Relaxed structures: amorphous Si75N25 at 2.422 g/cm³

A learned potential made each cell by melting and quenching, and DFT then relaxed it at 0 K.

A cell of the glass, at a fixed density (N24Si73), relaxed in r2SCAN+rVV10:
97
Lattice="11.7834 0 0 0 11.7834 0 0 0 11.7834" pbc="T T T"
Si 6.875 0.401 0.118
Si 5.531 2.367 0.1
N 10.386 11.087 0.057
N 0.501 3.917 0.35
Si 10.542 3.685 0.539
Si 0.231 10.527 0.571
Si 8.063 8.801 0.688
Si 9.77 0.806 0.82
Si 3.778 9.922 0.821
Si 2.266 0.025 0.901
N 9.157 7.418 1.039
Si 2.411 7.819 1.203
Si 3.967 6.06 1.309
N 8.086 0.774 1.375
Si 1.478 4.294 1.865
N 3.245 4.514 1.859
Si 6.527 3.628 2.01
N 10.815 0.931 2.187
N 10.194 3.608 2.232
N 0.132 10.144 2.303
Si 8.974 6.71 2.649
Si 5.122 10.551 2.615
N 2.167 0.217 2.695
Si 7.272 1.545 2.745
Si 7.336 9.816 2.724
N 1.116 2.882 2.826
Si 8.734 4.4 2.858
Si 1.205 6.475 2.878
Si 11.213 2.413 2.994
Si 4.386 3.832 3.057
Si 10.837 11.242 3.164
N 3.9 2.187 3.293
Si 4.987 7.008 3.347
Si 2.256 1.746 3.521
Si 1.396 10.646 3.475
Si 5.094 0.912 3.574
Si 7.201 7.715 3.735
Si 10.96 6.961 3.818
N 8.309 1.176 4.07
Si 8.681 11.216 4.07
Si 4.15 9.095 4.156
N 2.41 9.506 4.266
N 0.172 11.352 4.511
N 8.648 3.942 4.553
N 10.852 2.12 4.663
Si 4.353 5.378 4.915
Si 9.162 2.338 5.002
Si 2.278 6.344 5.105
N 1.773 1.665 5.222
Si 0.177 1.01 5.442
Si 1.866 8.646 5.732
Si 11.385 8.127 5.76
Si 4.954 0.553 5.863
Si 8.874 5.068 5.934
Si 11.063 5.763 5.897
Si 7.939 7.209 5.898
Si 8.6 10.769 6.374
Si 4.974 9.066 6.487
Si 2.163 2.769 6.562
N 8.978 2.138 6.7
Si 1.249 4.941 6.732
Si 9.493 8.719 6.85
Si 6.321 10.856 6.942
N 11.48 0.866 7.131
Si 4.925 5.502 7.292
Si 9.726 0.738 7.426
Si 4.275 2.151 7.392
Si 2.972 9.882 7.441
Si 6.313 7.302 7.497
Si 8.372 3.49 7.605
Si 6 3.586 8.106
Si 0.903 1.566 8.211
Si 3.489 0.72 9.084
N 9.39 0.848 9.119
Si 1.358 5.33 9.144
Si 3.492 6.337 9.147
N 9.226 3.593 9.154
Si 9.793 8.394 9.186
Si 5.717 11.275 9.17
Si 2.996 8.667 9.447
Si 7.874 7.021 9.476
N 0.108 2.305 9.591
Si 7.971 0.016 9.91
Si 10.135 2.228 9.852
Si 11.608 7.094 10.044
Si 8.422 4.687 10.255
Si 6.186 4.019 10.416
Si 4.904 9.527 10.531
Si 1.223 3.343 10.604
Si 9.239 10.081 10.883
Si 4.991 5.934 11.008
Si 6.394 7.84 11.111
Si 1.216 8.612 11.113
Si 3.184 1.811 11.239
Si 9.86 6.586 11.505
N 10.006 2.212 11.574
N 9.551 4.899 11.596

A cell of the glass, at a fixed density (N26Si77), relaxed in r2SCAN+rVV10:
103
Lattice="12.01 0 0 0 12.01 0 0 0 12.01" pbc="T T T"
Si 7.616 5.926 0.072
Si 8.971 10.773 0.124
N 3.753 7.33 0.357
Si 8.991 1.72 0.639
N 10.44 2.784 0.555
Si 4.527 5.757 0.595
Si 0.987 9.38 0.575
N 8.934 4.992 0.73
Si 9.258 8.437 0.706
N 9.612 0.124 1.043
N 6.204 5.832 1.14
Si 4.263 1.282 1.18
Si 2.745 8.179 1.501
N 3.509 4.893 1.707
N 7.996 2.5 1.877
Si 11.059 0.303 2.043
Si 1.84 5.468 2.004
Si 11.336 2.603 2.085
Si 6.257 9.777 2.126
N 5.077 2.481 2.213
Si 8.789 4.022 2.21
Si 0.837 10.851 2.349
Si 4.02 9.717 2.642
Si 3.043 11.836 2.604
N 1.999 7.087 2.675
Si 6.643 1.995 2.848
Si 6.67 6.167 2.816
Si 7.842 8.209 2.821
Si 4.149 3.769 2.92
N 10.209 3.516 3.107
N 7.854 4.948 3.304
Si 6.769 11.702 3.291
Si 1.183 3.65 3.352
N 2.787 2.941 3.675
Si 10.767 11.646 4.186
Si 1.943 7.594 4.412
Si 3.154 1.374 4.489
N 6.72 2.683 4.457
Si 5.119 5.33 4.482
Si 0.172 9.83 4.577
Si 8.596 11.183 4.569
Si 10.558 3.348 4.8
N 0.207 4.009 4.785
Si 7.621 4.145 4.79
Si 3.62 9.52 4.903
Si 8.303 8.913 5.033
Si 5.285 11.328 5.087
N 4.7 0.971 5.397
Si 3.1 5.846 5.622
Si 11.288 1.26 5.681
N 9.088 3.779 5.668
N 6.436 5.019 5.699
Si 10.491 8.54 5.821
Si 5.966 2.041 5.912
Si 1.864 10.747 5.9
Si 0.249 7.029 6.033
Si 1.532 1.003 6.081
Si 0.963 4.823 6.135
Si 8.209 0.065 6.676
Si 6.725 9.915 6.691
N 7.483 1.617 6.792
Si 4.717 8.636 6.781
N 5.166 3.058 7.103
Si 8.64 2.967 7.19
Si 6.15 4.487 7.326
Si 10.421 0.004 7.494
Si 4.079 6.573 7.621
Si 2.817 9.664 7.719
Si 10.231 9.652 7.887
Si 1.138 8.064 7.988
N 7.635 4.061 8.1
Si 1.902 1.843 8.203
Si 0.556 3.768 8.204
N 5.384 5.613 8.313
Si 4.177 2.459 8.457
Si 10.419 3.036 8.846
Si 8.032 9.782 8.753
Si 2.527 6.853 9.294
Si 10.777 0.899 9.602
Si 11.718 9.003 9.589
Si 7.988 3.959 9.794
Si 4.286 0.498 9.876
Si 3.437 10.26 9.882
Si 1.483 4.956 10.013
Si 5.687 5.848 9.975
Si 8.789 11.728 10.006
N 9.7 4.099 10.097
Si 1.04 0.786 10.178
Si 3.498 3.82 10.318
N 5.617 7.543 10.337
N 7.2 5.269 10.535
Si 1.239 10.522 10.576
Si 7.674 1.692 10.735
Si 3.973 8.038 10.744
Si 7.01 8.543 10.662
N 4.551 5.036 11.018
Si 2.889 1.796 11.33
Si 5.824 0.534 11.581
N 8.046 7.595 11.729
Si 10.259 4.315 11.759
Si 11.405 7.847 11.781
Si 0.284 5.586 11.98
Si 6.644 10.43 12.003

A cell of the glass, at a fixed density (N24Si73), relaxed in r2SCAN+rVV10:
97
Lattice="11.7834 0 0 0 11.7834 0 0 0 11.7834" pbc="T T T"
N 11.594 7.927 0.137
Si 9.687 2.511 0.256
Si 3.809 3.375 0.321
Si 1.28 0.66 0.447
Si 6.165 9.571 0.411
N 0.533 10.733 0.405
Si 3.77 7.595 0.583
Si 10.496 10.608 0.598
Si 10.569 4.69 0.736
Si 8.686 6.089 0.728
Si 1.117 9.109 0.795
Si 3.558 1.033 0.85
Si 10.037 8.235 1.192
Si 5.981 3.189 1.324
Si 2.39 5.114 1.323
N 5.01 8.554 1.335
N 3.029 6.683 1.887
Si 7.765 10.226 2.065
Si 0.499 4.135 2.285
Si 0.462 1.767 2.445
Si 7.328 4.987 2.367
N 1.111 8.708 2.53
Si 9.84 1.95 2.551
Si 9.784 11.4 2.578
Si 4.943 1.324 2.8
N 10.178 8.122 2.991
Si 5.136 8.698 3.091
Si 2.343 7.578 3.19
Si 5.994 11.023 3.315
Si 8.489 8.529 3.548
Si 6.751 6.923 3.679
Si 11.543 9.016 3.672
Si 8.898 3.837 3.786
N 10.823 10.629 3.811
N 3.62 8.481 3.945
Si 0.749 5.049 4.35
N 1.678 6.536 4.392
Si 1.321 1.006 4.637
Si 11.172 11.603 5.24
Si 6.818 0.233 5.295
Si 7.758 2.457 5.298
N 0.354 8.664 5.334
Si 4.597 1.181 5.399
Si 1.569 3.156 5.628
Si 3.724 9.02 5.618
Si 7.893 9.785 5.66
Si 10.871 5.379 5.949
Si 1.344 7.311 5.92
Si 2.951 11.37 5.852
Si 9.712 1.475 6.029
Si 6.62 6.463 5.971
Si 5.952 8.719 6.44
Si 11.196 3.138 6.586
Si 11.483 9.713 6.634
N 2.863 7.837 6.664
Si 8.911 6.455 6.837
Si 3.522 2.901 6.963
N 0.462 6.227 6.957
Si 5.338 4.859 7.323
Si 9.34 8.843 7.286
Si 7.233 3.361 7.541
Si 8.857 0.386 7.886
Si 3.575 7.32 8.217
Si 3.008 0.208 8.252
N 2.711 1.974 8.36
N 4.994 6.188 8.468
Si 8.899 4.797 8.587
Si 0.864 5.811 8.583
Si 5.596 9.452 8.651
Si 10.96 3.494 8.815
Si 0.537 10.092 8.838
N 2.45 6.296 8.978
Si 5.279 11.776 9.041
Si 7.089 1.541 9.088
N 0.818 4.143 9.131
N 4.011 8.741 9.134
N 2.112 10.775 9.284
Si 10.549 11.565 9.341
Si 9.019 8.994 9.629
Si 2.001 2.897 9.691
N 11.606 6.615 9.721
Si 5.728 6.408 10.071
Si 11.235 8.271 10.063
Si 11.149 1.769 10.34
Si 6.897 8.405 10.267
Si 3.182 9.761 10.31
N 3.312 3.821 10.431
Si 3.006 5.551 10.435
Si 7.628 5.074 10.567
N 1.081 1.803 10.797
Si 8.838 11.042 10.797
Si 7.467 2.78 11.217
N 4.323 6.451 11.154
Si 4.766 11.262 11.252
Si 0.146 6.146 11.361
N 1.752 5.698 11.587
N 2.559 8.748 11.667

A cell of the glass, at a fixed density (N26Si77), relaxed in r2SCAN+rVV10:
103
Lattice="12.01 0 0 0 12.01 0 0 0 12.01" pbc="T T T"
Si 0.724 1.045 0.066
Si 7.91 7.614 0.143
N 11.007 1.193 0.221
N 8.016 11.038 0.186
Si 7.703 0.769 0.42
N 1.524 2.51 0.546
Si 3.088 10.217 0.481
Si 5.581 1.626 0.566
Si 6.378 4.028 0.667
N 11.935 8.448 0.669
N 9.724 3.357 1.28
Si 8.667 4.766 1.3
Si 4.57 8.573 1.283
Si 3.206 6.568 1.407
N 0.743 11.992 1.413
N 8.652 8.427 1.487
Si 8.733 10.185 1.538
Si 11.072 0.187 1.684
N 10.406 10.601 1.726
N 8.251 1.113 2.043
Si 4.722 4.894 2.101
Si 11.43 9.225 2.127
Si 1.807 10.97 2.238
Si 1.661 2.584 2.332
Si 9.43 2.288 2.598
Si 4.844 0.98 2.773
N 8.912 5.761 2.763
Si 9.097 7.512 2.94
N 0.881 9.681 2.922
N 7.89 10.585 2.973
N 10.72 1.179 3.072
Si 3.811 3.017 3.1
N 10.623 8.259 3.344
Si 7.673 0.208 3.415
Si 2.111 6.446 3.499
Si 5.174 8.83 3.638
N 8.843 3.211 3.942
Si 3.087 11.887 3.858
N 6.104 0.633 3.961
Si 1.092 4.277 3.993
Si 4.299 5.951 4.227
N 8.015 7.885 4.225
Si 1.506 8.603 4.203
Si 7.335 9.53 4.214
Si 8.827 4.896 4.291
N 5.413 7.252 4.342
Si 10.445 0.615 4.727
N 8.654 0.596 4.763
Si 3.464 9.783 4.888
Si 11.331 8.514 5.009
Si 6.898 6.868 5.115
Si 2.915 3.407 5.217
N 7.345 5.194 5.166
Si 8.404 2.207 5.351
N 10.094 5.423 5.374
Si 5.665 1.103 5.633
Si 11.438 4.295 5.706
Si 3.088 1.188 5.785
N 6.76 2.494 5.884
Si 11.473 10.808 5.906
Si 10.121 6.929 6.336
Si 10.445 2.278 6.432
Si 6.573 4.162 6.438
Si 4.339 5.044 6.412
Si 7.916 10.302 6.361
N 6.807 7.329 6.791
Si 4.334 9.617 7.107
Si 1.408 11.953 7.143
Si 8.253 8.193 7.24
Si 6.018 11.323 7.195
Si 5.193 7.354 7.473
Si 9.815 10.921 7.559
Si 0.586 4.646 7.785
Si 2.887 4.808 8.235
Si 10.971 6.183 8.346
Si 10.157 1.02 8.44
Si 2.579 10.38 8.461
Si 7.465 3.943 8.796
Si 0.467 1.025 9.1
Si 9.141 9.266 9.199
Si 6.425 0.122 9.375
Si 8.149 1.735 9.533
Si 1.399 8.637 9.456
Si 9.552 4.746 9.636
Si 0.205 3.294 9.651
Si 2.767 6.696 9.661
Si 11.169 8.035 9.65
Si 5.134 6.932 9.818
Si 3.823 3.415 9.967
N 10.592 3.473 10.405
Si 5.816 4.686 10.402
Si 4.562 1.183 10.465
Si 2.845 11.587 10.503
N 1.242 0.353 10.578
Si 7.398 10.323 10.698
N 8.504 1.803 11.267
Si 1.872 3.696 11.312
Si 5.976 8.495 11.37
Si 9.385 6.045 11.547
Si 1.712 6.029 11.651
Si 11.516 7.023 11.728
Si 10.009 2.51 11.764
Si 1.423 8.796 11.818

A cell of the glass, at a fixed density (N24Si73), relaxed in r2SCAN+rVV10:
97
Lattice="11.7834 0 0 0 11.7834 0 0 0 11.7834" pbc="T T T"
Si 3.178 1.446 0.231
Si 1.527 3.058 0.255
N 9.347 8.837 0.406
N 7.175 10.741 0.359
Si 11.007 2.178 0.493
Si 7.344 2.879 0.803
Si 8.836 10.497 0.842
Si 1.748 7.776 0.9
Si 6.501 5.153 1.012
Si 11.279 5.97 0.977
Si 5.312 1.648 1.223
N 0.423 8.891 1.219
Si 4.05 9.643 1.257
Si 0.365 10.659 1.261
N 1.226 6.17 1.364
Si 10.65 8.111 1.419
Si 2.557 11.38 1.437
N 3.252 8.161 1.672
Si 6.211 11.334 1.745
Si 2.083 4.675 1.822
Si 4.429 4.962 2.244
N 5.336 9.931 2.347
Si 9.299 2.93 2.376
Si 9.851 5.21 2.649
N 8.795 10.627 2.605
Si 7.726 6.289 2.773
Si 4.035 7.231 2.949
N 7.483 8.061 2.895
N 10.226 8.181 3.138
Si 5.135 2.837 3.274
Si 5.888 8.608 3.347
Si 8.82 9.091 3.42
Si 7.613 11.72 3.499
Si 11.762 11.608 3.56
Si 2.333 0.01 3.7
Si 1.372 3.442 3.773
Si 11.069 2.109 3.859
Si 7.47 2.326 3.927
Si 3.205 2.044 4.442
Si 10.395 7.006 4.518
Si 2.923 7.902 4.853
Si 7.994 5.77 5.122
N 6.013 8.999 5.085
N 8.728 9.466 5.119
Si 0.883 6.917 5.342
Si 2.432 10.137 5.308
Si 7.247 10.272 5.374
Si 1.52 4.737 5.687
Si 8.143 3.453 5.85
Si 0.049 10.424 5.909
N 4.055 7.159 6.001
Si 10.309 2.483 6.144
Si 10.035 8.872 6.11
Si 5.699 7.716 6.234
N 6.67 6.24 6.251
Si 3.223 1.564 6.789
Si 3.289 5.832 6.784
N 7.079 10.914 6.941
Si 11.376 4.434 6.962
Si 3.662 10.952 7.102
Si 11.166 0.437 7.34
N 7.099 3.598 7.299
N 4.518 4.906 7.595
Si 6.282 5.126 7.552
Si 1.395 7.187 7.808
N 5.919 8.45 7.793
Si 5.773 10.18 7.833
Si 0.584 9.423 8.127
Si 1.319 1.499 8.212
Si 7.007 2.218 8.425
Si 11.117 6.312 8.439
Si 7.694 11.687 8.408
Si 3.774 3.678 8.578
Si 4.738 1.673 8.69
Si 10.073 8.756 8.653
Si 0.276 3.442 8.896
N 6.627 5.939 9.063
Si 2.51 10.354 9.053
Si 9.951 11.209 9.151
Si 5.967 7.516 9.266
N 6.379 10.856 9.346
N 4.297 7.385 9.731
Si 2.901 0.714 9.829
Si 2.704 6.626 9.879
Si 2.096 4.334 10.063
Si 7.948 3.101 10.339
Si 10.265 3.258 10.363
N 6.992 8.386 10.438
Si 3.567 8.835 10.392
Si 7.422 5.365 10.519
Si 10.437 5.571 10.612
Si 8.713 8.064 10.703
N 8.855 6.342 10.772
Si 6.333 9.968 10.859
N 2.228 7.856 11.019
N 4.707 9.623 11.413
Si 10.577 11.706 11.563

A cell of the glass, at a fixed density (N26Si77), relaxed in r2SCAN+rVV10:
103
Lattice="12.01 0 0 0 12.01 0 0 0 12.01" pbc="T T T"
Si 11.857 7.34 0.098
Si 0.891 3.199 0.384
Si 4.475 11.714 0.392
Si 7.363 2.472 0.547
Si 10.669 2.794 0.739
Si 5.341 5.466 0.667
N 4 8.433 0.725
Si 6.841 0.259 0.965
Si 9.189 6.562 0.984
Si 11.674 9.475 0.997
N 10.932 6.281 1.124
Si 2.833 7.214 1.155
Si 9.317 8.971 1.206
Si 11.157 0.566 1.259
N 3.724 5.759 1.262
N 1.149 4.583 1.405
Si 1.549 1.236 1.513
Si 3.878 2.422 1.68
Si 3.732 9.873 1.717
Si 2.781 4.511 2.026
Si 11.669 5.124 2.112
N 10.533 3.828 2.174
Si 7.228 5.64 2.171
Si 1.523 9.355 2.497
N 2.03 7.629 2.63
Si 7.428 3.356 2.667
Si 7.738 11.786 3.144
Si 10.054 0.333 3.34
Si 8.178 9.493 3.293
Si 9.561 3.321 3.519
Si 5.377 2.621 3.571
N 2.519 5.049 3.64
N 11.959 5.884 3.625
Si 1.564 6.479 3.82
Si 1.899 1.553 3.937
Si 6.322 8.262 3.911
N 10.339 1.899 4.107
Si 4.371 9.412 4.152
Si 6.462 6.079 4.396
N 9.69 4.543 4.745
Si 1.262 10.241 4.663
Si 6.283 0.773 4.756
Si 2.132 3.779 4.757
Si 11.042 10.842 4.94
Si 11.868 2.058 4.978
Si 11.313 5.066 4.996
Si 4.994 4.301 5.191
N 0.398 3.733 5.258
N 1.736 7.139 5.391
Si 9.33 9.286 5.389
Si 8.385 5.387 5.582
Si 2.617 8.614 5.642
Si 4.779 11.216 5.634
Si 2.548 11.992 5.561
N 3.381 4.247 5.921
N 11.218 6.236 6.212
Si 9.727 7.133 6.44
Si 11.373 0.458 6.585
Si 7.275 1.725 6.719
Si 6.827 4.022 6.691
Si 0.692 6.868 6.749
Si 8.264 10.614 7.136
Si 9.27 0.778 7.437
N 2.838 8.631 7.419
Si 3.049 4.901 7.491
N 0.141 8.309 7.61
Si 5.914 10.427 7.611
Si 1.295 11.775 7.643
N 1.494 5.66 7.695
N 4.344 6.023 7.945
N 5.627 8.716 8.029
Si 1.379 9.403 8.18
Si 4.135 7.795 8.291
Si 10.545 8.034 8.414
Si 5.773 5.042 8.501
Si 3.279 2.97 8.872
Si 6.656 1.073 8.962
Si 8.876 9.51 9.115
N 5.922 11.455 9.101
Si 6.839 8.398 9.307
Si 1.811 1.29 9.415
Si 0.961 5.662 9.373
Si 9.03 1.239 9.709
Si 5.383 2.98 9.703
N 1.257 9.213 9.919
N 3.649 7.867 9.975
Si 6.836 6.26 10.113
Si 10.904 6.505 10.062
Si 1.491 3.527 10.222
Si 1.973 7.617 10.328
N 6.009 9.123 10.688
Si 5.901 10.822 10.756
Si 8.913 5.515 10.86
Si 0.639 10.451 11.043
Si 9.059 3.16 11.114
Si 10.596 11.828 11.065
Si 4.819 8.054 11.255
N 5.672 6.561 11.401
Si 8.824 10.387 11.358
Si 2.277 0.147 11.535
N 7.344 11.263 11.638
Si 5.297 3.261 11.997
N 1.603 7.222 11.96
